Relaxed structures from a DFT study of the etch step (*Ge)GeCl3 + Cl(g) → *Ge• + GeCl4(g) (Cl• breaking the last Ge-Ge back bond; once the site has reacted with 2 Cl2) on Ge(100)-(2×1), with one Cl on each dimer atom

They can include metastable forms and reference structures, such as a clean host or a free molecule. Learned potentials proposed many of the starting structures, and made any amorphous part.

A slab (Cl13Ge56H16, net moment 1 μB), relaxed in r2SCAN+rVV10 with the first 32 atoms held:
85
Lattice="11.3135 0 0 0 11.3135 0 0 0 30" pbc="T T F"
H 3.676 0.848 6.005
H 9.331 0.846 6
H 4.809 1.98 6.005
H 10.467 1.982 6
H 0.846 3.674 6
H 6.505 3.676 6.005
H 1.982 4.811 6
H 7.637 4.809 6.005
H 3.674 6.503 6
H 9.333 6.505 6.005
H 4.811 7.639 6
H 10.465 7.637 6.005
H 0.848 9.333 6.005
H 6.503 9.331 6
H 1.98 10.465 6.005
H 7.639 10.467 6
Ge 2.828 0 6.937
Ge 8.485 0 6.937
Ge 0 2.828 6.937
Ge 5.657 2.828 6.937
Ge 2.828 5.657 6.937
Ge 8.485 5.657 6.937
Ge 0 8.485 6.937
Ge 5.657 8.485 6.937
Ge 1.414 1.414 8.351
Ge 7.071 1.414 8.351
Ge 4.243 4.243 8.351
Ge 9.899 4.243 8.351
Ge 1.414 7.071 8.351
Ge 7.071 7.071 8.351
Ge 4.243 9.899 8.351
Ge 9.899 9.899 8.351
Ge 2.818 2.829 9.746
Ge 11.262 5.668 9.743
Ge 11.308 0.02 9.754
Ge 8.509 2.82 9.764
Ge 5.649 5.683 9.76
Ge 2.881 8.458 9.757
Ge 8.46 8.483 9.753
Ge 5.677 11.297 9.787
Ge 4.28 1.467 11.149
Ge 1.315 4.199 11.113
Ge 7.117 4.3 11.114
Ge 1.471 9.922 11.068
Ge 9.89 1.4 11.231
Ge 9.852 7.084 11.167
Ge 7.048 9.814 11.244
Ge 4.283 7.072 11.263
Ge 0.036 8.526 12.42
Ge 5.741 2.92 12.524
Ge 2.705 5.626 12.463
Ge 2.894 11.303 12.488
Ge 8.441 5.668 12.639
Ge 8.488 11.234 12.617
Ge 11.308 2.813 12.681
Ge 5.706 8.43 12.842
Ge 4.033 4.145 13.844
Ge 7.017 1.359 13.917
Ge 1.383 7.114 13.877
Ge 1.48 1.327 13.973
Ge 10.052 9.898 13.968
Ge 9.895 4.315 14.055
Ge 4.226 9.953 14.088
Ge 7.209 7.044 14.342
Ge 3.31 2.288 15.236
Ge 2.32 8.935 15.203
Ge 5.135 0.577 15.294
Ge 8.37 2.824 15.266
Cl 4.192 5.849 15.276
Ge 10.942 6.175 15.27
Ge 9.262 8.046 15.306
Ge 0.633 10.776 15.262
Cl 6.611 3.696 16.254
Cl 9.436 1.811 16.813
Ge 6.524 6.564 16.76
Cl 6.075 8.695 16.9
Cl 2.913 2.964 17.221
Cl 0.412 5.546 17.162
Cl 2.649 8.359 17.238
Cl 9.401 9.182 17.178
Cl 0.698 11.303 17.348
Cl 5.659 0.442 17.366
Cl 8.456 6.096 17.659
Cl 5.234 5.811 18.306
Cl 8.292 9.294 19.616

A slab (Cl13Ge56H16, net moment 1 μB), relaxed in r2SCAN+rVV10 with the first 32 atoms held:
85
Lattice="11.3135 0 0 0 11.3135 0 0 0 30" pbc="T T F"
H 3.676 0.848 6.005
H 9.331 0.846 6
H 4.809 1.98 6.005
H 10.467 1.982 6
H 0.846 3.674 6
H 6.505 3.676 6.005
H 1.982 4.811 6
H 7.637 4.809 6.005
H 3.674 6.503 6
H 9.333 6.505 6.005
H 4.811 7.639 6
H 10.465 7.637 6.005
H 0.848 9.333 6.005
H 6.503 9.331 6
H 1.98 10.465 6.005
H 7.639 10.467 6
Ge 2.828 0 6.937
Ge 8.485 0 6.937
Ge 0 2.828 6.937
Ge 5.657 2.828 6.937
Ge 2.828 5.657 6.937
Ge 8.485 5.657 6.937
Ge 0 8.485 6.937
Ge 5.657 8.485 6.937
Ge 1.414 1.414 8.351
Ge 7.071 1.414 8.351
Ge 4.243 4.243 8.351
Ge 9.899 4.243 8.351
Ge 1.414 7.071 8.351
Ge 7.071 7.071 8.351
Ge 4.243 9.899 8.351
Ge 9.899 9.899 8.351
Ge 2.817 2.83 9.744
Ge 11.259 5.668 9.744
Ge 11.307 0.02 9.752
Ge 8.509 2.822 9.766
Ge 5.65 5.683 9.76
Ge 2.884 8.457 9.757
Ge 8.461 8.482 9.754
Ge 5.676 11.295 9.788
Ge 4.279 1.468 11.147
Ge 1.313 4.198 11.112
Ge 7.118 4.305 11.119
Ge 1.471 9.92 11.062
Ge 9.889 1.399 11.229
Ge 9.852 7.086 11.172
Ge 7.049 9.811 11.246
Ge 4.285 7.07 11.265
Ge 0.039 8.531 12.419
Ge 5.739 2.92 12.52
Ge 2.702 5.627 12.459
Ge 2.887 11.305 12.48
Ge 8.492 11.23 12.614
Ge 11.305 2.811 12.68
Ge 8.437 5.677 12.652
Ge 5.708 8.427 12.85
Ge 4.03 4.145 13.836
Ge 7.015 1.354 13.909
Ge 1.381 7.114 13.875
Ge 1.473 1.322 13.973
Ge 10.051 9.892 13.967
Ge 9.898 4.319 14.056
Ge 4.217 9.954 14.075
Ge 7.233 7.072 14.374
Ge 3.305 2.288 15.227
Ge 2.319 8.936 15.203
Ge 5.127 0.575 15.28
Ge 8.37 2.82 15.255
Cl 4.205 5.856 15.257
Ge 10.943 6.178 15.272
Ge 9.291 8.069 15.345
Ge 0.625 10.771 15.267
Cl 6.59 3.678 16.234
Cl 9.426 1.811 16.812
Ge 6.551 6.473 16.788
Cl 6.131 8.651 16.995
Cl 2.912 2.956 17.216
Cl 0.436 5.554 17.157
Cl 2.687 8.375 17.236
Cl 9.42 9.064 17.253
Cl 5.631 0.414 17.354
Cl 0.688 11.301 17.352
Cl 8.46 5.99 17.709
Cl 5.208 5.761 18.305
Cl 6.52 9.09 19.629

A slab (Cl9Ge55H16, net moment 1 μB), relaxed in r2SCAN+rVV10 with the first 32 atoms held:
80
Lattice="11.3135 0 0 0 11.3135 0 0 0 30" pbc="T T F"
H 3.676 0.848 6.005
H 9.331 0.846 6
H 4.809 1.98 6.005
H 10.467 1.982 6
H 0.846 3.674 6
H 6.505 3.676 6.005
H 1.982 4.811 6
H 7.637 4.809 6.005
H 3.674 6.503 6
H 9.333 6.505 6.005
H 4.811 7.639 6
H 10.465 7.637 6.005
H 0.848 9.333 6.005
H 6.503 9.331 6
H 1.98 10.465 6.005
H 7.639 10.467 6
Ge 2.828 0 6.937
Ge 8.485 0 6.937
Ge 0 2.828 6.937
Ge 5.657 2.828 6.937
Ge 2.828 5.657 6.937
Ge 8.485 5.657 6.937
Ge 0 8.485 6.937
Ge 5.657 8.485 6.937
Ge 1.414 1.414 8.351
Ge 7.071 1.414 8.351
Ge 4.243 4.243 8.351
Ge 9.899 4.243 8.351
Ge 1.414 7.071 8.351
Ge 7.071 7.071 8.351
Ge 4.243 9.899 8.351
Ge 9.899 9.899 8.351
Ge 2.827 2.833 9.747
Ge 11.308 5.645 9.744
Ge 5.67 0.006 9.779
Ge 11.298 0.013 9.761
Ge 8.511 2.798 9.761
Ge 5.634 5.678 9.754
Ge 2.849 8.464 9.761
Ge 8.469 8.5 9.755
Ge 7.092 4.261 11.08
Ge 9.893 7.077 11.114
Ge 1.421 9.9 11.104
Ge 4.263 1.467 11.161
Ge 1.375 4.201 11.162
Ge 4.245 7.067 11.244
Ge 7.08 9.895 11.226
Ge 9.897 1.392 11.254
Ge 2.839 0.001 12.486
Ge 5.708 2.926 12.546
Ge 8.465 5.654 12.495
Ge 11.304 8.497 12.488
Ge 2.736 5.627 12.582
Ge 0.032 2.791 12.681
Ge 5.704 8.464 12.683
Ge 8.488 11.282 12.714
Ge 9.9 4.313 13.947
Ge 7 1.456 14.009
Ge 4.095 4.159 13.973
Ge 7.106 6.967 14.045
Ge 1.348 7.091 13.968
Ge 4.226 9.941 13.972
Ge 1.447 1.279 14.058
Ge 9.961 9.812 14.08
Ge 2.4 8.904 15.198
Ge 5.134 0.5 15.274
Ge 3.312 2.244 15.295
Ge 8.443 2.928 15.305
Ge 10.808 6.158 15.268
Ge 8.995 7.907 15.287
Ge 0.607 10.651 15.323
Cl 4.67 5.68 15.464
Cl 9.697 1.658 16.513
Cl 7.376 4.161 16.713
Cl 2.994 8.35 17.19
Cl 5.715 0.01 17.285
Cl 2.855 2.83 17.306
Cl 0.036 5.556 17.259
Cl 8.518 8.435 17.317
Cl 0.469 10.867 17.465
